Relaxed structures: Zr2NiPt

In Zr2NiPt, every Pt atom was replaced by Ru, Pd or Au. Each began in the structure of Zr2NiPt, and the atoms and the lattice relaxed within its symmetry.

Zr2NiRu (Pmc21), relaxed in PBEsol:
{"group": "Pmc2_1", "cell": {"a": 4.311, "b": 5.138, "c": 6.082}, "sites": [["Ni", "2a", 0, 0.3918, 0.6246], ["Ru", "2b", 0.5, 0.0744, 0.7199], ["Zr", "2a", 0, 0.1228, 0.9992], ["Zr", "2b", 0.5, 0.3992, 0.3492]]}

Zr2NiRu (Pmc21), relaxed in HSE06:
{"group": "Pmc2_1", "cell": {"a": 4.384, "b": 5.074, "c": 6.159}, "sites": [["Ni", "2a", 0, 0.3902, 0.6261], ["Ru", "2b", 0.5, 0.0664, 0.7188], ["Zr", "2a", 0, 0.1197, 0.9961], ["Zr", "2b", 0.5, 0.3984, 0.352]]}

Zr2NiPd (Pmc21), relaxed in PBEsol:
{"group": "Pmc2_1", "cell": {"a": 4.249, "b": 5.259, "c": 6.224}, "sites": [["Ni", "2a", 0, 0.3943, 0.6275], ["Pd", "2b", 0.5, 0.0988, 0.7127], ["Zr", "2a", 0, 0.1288, 0.9993], ["Zr", "2b", 0.5, 0.4008, 0.3535]]}

Zr2NiPd (Pmc21), relaxed in HSE06:
{"group": "Pmc2_1", "cell": {"a": 4.392, "b": 5.119, "c": 6.331}, "sites": [["Ni", "2a", 0, 0.3895, 0.6298], ["Pd", "2b", 0.5, 0.0904, 0.7068], ["Zr", "2a", 0, 0.1248, 0.9961], ["Zr", "2b", 0.5, 0.4102, 0.3604]]}

Zr2NiAu (Pmc21), relaxed in PBEsol:
{"group": "Pmc2_1", "cell": {"a": 4.222, "b": 5.472, "c": 6.255}, "sites": [["Au", "2b", 0.5, 0.1023, 0.7114], ["Ni", "2a", 0, 0.3937, 0.6273], ["Zr", "2a", 0, 0.1466, 0.0071], ["Zr", "2b", 0.5, 0.4017, 0.3473]]}

Zr2NiAu (Pmc21), relaxed in HSE06:
{"group": "Pmc2_1", "cell": {"a": 4.278, "b": 5.491, "c": 6.293}, "sites": [["Au", "2b", 0.5, 0.0993, 0.7095], ["Ni", "2a", 0, 0.3973, 0.6283], ["Zr", "2a", 0, 0.1476, 0.0053], ["Zr", "2b", 0.5, 0.4038, 0.3499]]}
